Relaxed structures from a DFT study of these cases:
- solid Ti(C11H23N2)2Cl2 (C11H23N2 has SMILES CCCCC(=NC(C)C)[N-]C(C)C); molecular crystal, 4 formula units per primitive cell
- gaseous Ti(C11H23N2)2Cl2 (C11H23N2 has SMILES CCCCC(=NC(C)C)[N-]C(C)C); 4 formula units per primitive cell

They can include metastable forms, forms that only their symmetry keeps from distorting, and reference structures, such as a clean host or a free molecule. Many lattices were held, and may come from another functional.

The crystal (Ti(C11H23N2)2Cl2), relaxed in rev-vdW-DF2 with the lattice free:
{"group": "Pccn", "cell": {"a": 10.847, "b": 15.62, "c": 15.547}, "sites": [["C", "8e", 0.0041, 0.6014, 0.1542], ["C", "8e", 0.0445, 0.1383, 0.4314], ["C", "8e", 0.0557, 0.2382, 0.2133], ["C", "8e", 0.0595, 0.2061, 0.1202], ["C", "8e", 0.0937, 0.1677, 0.7188], ["C", "8e", 0.0959, 0.6613, 0.1951], ["C", "8e", 0.121, 0.6471, 0.572], ["C", "8e", 0.1407, 0.0807, 0.4748], ["C", "8e", 0.1704, 0.5243, 0.6719], ["C", "8e", 0.2222, 0.6008, 0.622], ["C", "8e", 0.234, 0.0809, 0.9298], ["Cl", "8e", 0.2042, 0.6446, 0.8783], ["H", "8e", 0.0028, 0.7447, 0.42], ["H", "8e", 0.0288, 0.1391, 0.1163], ["H", "8e", 0.0298, 0.1277, 0.6812], ["H", "8e", 0.0343, 0.6482, 0.0248], ["H", "8e", 0.0483, 0.539, 0.1421], ["H", "8e", 0.0505, 0.6717, 0.6164], ["H", "8e", 0.0725, 0.0892, 0.3011], ["H", "8e", 0.0768, 0.6028, 0.5263], ["H", "8e", 0.0847, 0.2024, 0.4199], ["H", "8e", 0.0938, 0.1448, 0.7857], ["H", "8e", 0.1019, 0.5462, 0.7194], ["H", "8e", 0.1051, 0.0145, 0.4778], ["H", "8e", 0.1226, 0.2008, 0.2518], ["H", "8e", 0.1257, 0.0209, 0.1275], ["H", "8e", 0.1524, 0.1023, 0.542], ["H", "8e", 0.1536, 0.2107, 0.0935], ["H", "8e", 0.1592, 0.7009, 0.5349], ["H", "8e", 0.1668, 0.0406, 0.9642], ["H", "8e", 0.1874, 0.1595, 0.6926], ["H", "8e", 0.196, 0.1465, 0.9268], ["H", "8e", 0.2097, 0.5772, 0.0747], ["H", "8e", 0.2404, 0.0557, 0.8638], ["H", "8e", 0.2441, 0.0097, 0.2069], ["N", "8e", 0.0674, 0.7251, 0.2506], ["N", "8e", 0.2163, 0.6602, 0.1803], ["Ti", "4d", 0.25, 0.75, 0.2782]]}

A free molecule (22 C, 2 Cl, 46 H, 4 N and 1 Ti atoms), relaxed in rev-vdW-DF2:
75
pbc="F F F"
H -1.321 4.338 -5.994
H -1.535 4.666 -4.26
H -2.284 3.232 -5
H 4.658 -3.632 4.647
H 3.474 -4.256 3.478
H 2.975 -3.086 4.721
H 2.183 -0.741 -1.247
H 2.177 -2.207 -2.271
H 1.33 -2.204 -0.695
H -1.451 -1.946 -3.289
H -0.864 -2.934 -1.936
H 0.044 -2.911 -3.478
H -1.344 3.888 0.384
H -2.558 3.048 1.39
H -3.057 4.377 0.307
H -4.269 1.333 -1.554
H -4.773 2.9 -0.854
H -4.336 1.531 0.213
H 2.007 1.627 -0.444
H 2.174 3.126 0.515
H 0.566 2.605 -0.07
H 0.565 1.759 3.646
H -0.3 2.688 2.406
H 1.335 3.203 2.922
H 0.222 -4.125 0.068
H -1.541 -3.914 0.264
H -0.679 -5.166 1.201
H -1.296 -2.509 3.8
H -1.547 -4.236 3.404
H -2.452 -2.966 2.527
H 0.009 2.261 -5.438
H 0.762 3.724 -4.796
H 4.432 -1.322 3.645
H 5.01 -2.504 2.467
H -0.238 3.257 -2.535
H 0.887 2.012 -3.083
H 3.347 -1.117 1.374
H 2.678 -2.741 1.55
H -1.039 0.569 -3.816
H -2.183 1.793 -3.259
H 1.374 -1.963 3.585
H 2.068 -0.352 3.401
H 0.59 -0.501 -3.13
H -2.43 3.037 -1.669
H 2.304 1.113 1.962
H 0.584 -3.427 2.413
Cl -3.08 -1.702 -0.132
Cl -2.529 0.517 2.395
N -0.477 -0.296 -1.341
N -1.727 1.367 -0.614
N 0.48 0.297 1.34
N -0.244 -1.784 1.409
C -1.384 3.866 -5.003
C 3.789 -3.357 4.032
C 1.576 -1.597 -1.579
C -0.543 -2.3 -2.775
C -2.379 3.515 0.412
C -4.093 2.042 -0.731
C 1.53 2.254 0.325
C 0.693 2.331 2.715
C -0.606 -4.146 0.793
C -1.482 -3.221 2.981
C -0.118 3.066 -4.691
C 4.132 -2.218 3.071
C -0.102 2.457 -3.286
C 2.989 -1.847 2.121
C -1.18 1.376 -3.08
C 1.766 -1.252 2.843
C 0.292 -1.122 -2.262
C -2.634 2.513 -0.716
C 1.311 1.461 1.615
C -0.37 -3.148 1.928
C -1.125 0.806 -1.685
C 0.67 -0.902 1.869
Ti -1.415 -0.299 0.571

A free molecule (22 C, 2 Cl, 46 H, 4 N and 1 Ti atoms), relaxed in rev-vdW-DF2:
75
pbc="F F F"
H 3.355 -0.886 -4.143
H 2.927 -2.366 -3.253
H 4.626 -1.851 -3.358
H -1.484 2.688 -4.447
H -1.572 3.67 -2.966
H -3.039 3.38 -3.93
H 0.678 1.719 -1.689
H 1.187 3.351 -1.171
H -0.171 2.526 -0.344
H 1.169 2.927 1.912
H 2.509 3.651 0.973
H 2.804 2.253 2.051
H 1.364 -5.013 1.677
H 0.854 -4.099 0.233
H -0.1 -3.994 1.741
H 2.54 -2.026 3.655
H 2.38 -3.807 3.678
H 0.93 -2.767 3.804
H 0.199 -0.874 -2.338
H -0.336 -2.531 -2.736
H 0.504 -2.204 -1.189
H -3.19 -2.625 -0.278
H -1.585 -3.328 -0.001
H -2.373 -3.52 -1.595
H -1.216 3.75 1.429
H -0.938 2.994 3.024
H -2.334 4.079 2.779
H -3.947 0.67 2.808
H -3.96 2.286 3.576
H -2.599 1.16 3.859
H 4.056 0.226 -2.006
H 2.378 -0.321 -1.894
H -2.884 0.903 -3.375
H -1.442 1.222 -2.403
H 4.839 -1.754 -0.739
H 3.209 -2.439 -0.736
H -2.84 2.794 -0.956
H -4.27 2.302 -1.872
H 3.94 0.251 0.586
H 3.917 -1.287 1.449
H -4.262 0.954 0.137
H -3.81 -0.126 -1.18
H 2.736 1.57 -0.357
H 2.777 -3.02 1.363
H -2.224 -1.077 -1.992
H -3.332 2.485 1.188
Cl 0.278 0.626 3.687
Cl -1.673 -1.97 2.718
N 1.261 0.484 0.657
N 1.217 -1.618 1.322
N -1.373 -0.592 -0.142
N -1.774 1.081 1.237
C 3.592 -1.487 -3.252
C -2.106 2.918 -3.569
C 0.812 2.377 -0.817
C 2.086 2.705 1.349
C 0.918 -4.068 1.332
C 1.916 -2.872 3.327
C -0.216 -1.803 -1.918
C -2.217 -2.831 -0.749
C -1.71 3.305 2.306
C -3.318 1.522 3.109
C 3.42 -0.677 -1.968
C -2.394 1.665 -2.743
C 3.768 -1.486 -0.717
C -3.278 1.957 -1.529
C 3.469 -0.744 0.602
C -3.47 0.743 -0.597
C 1.79 1.757 0.183
C 1.771 -2.889 1.801
C -1.56 -1.536 -1.238
C -2.577 2.112 1.903
C 1.985 -0.609 0.853
C -2.204 0.399 0.152
Ti -0.377 -0.363 1.731
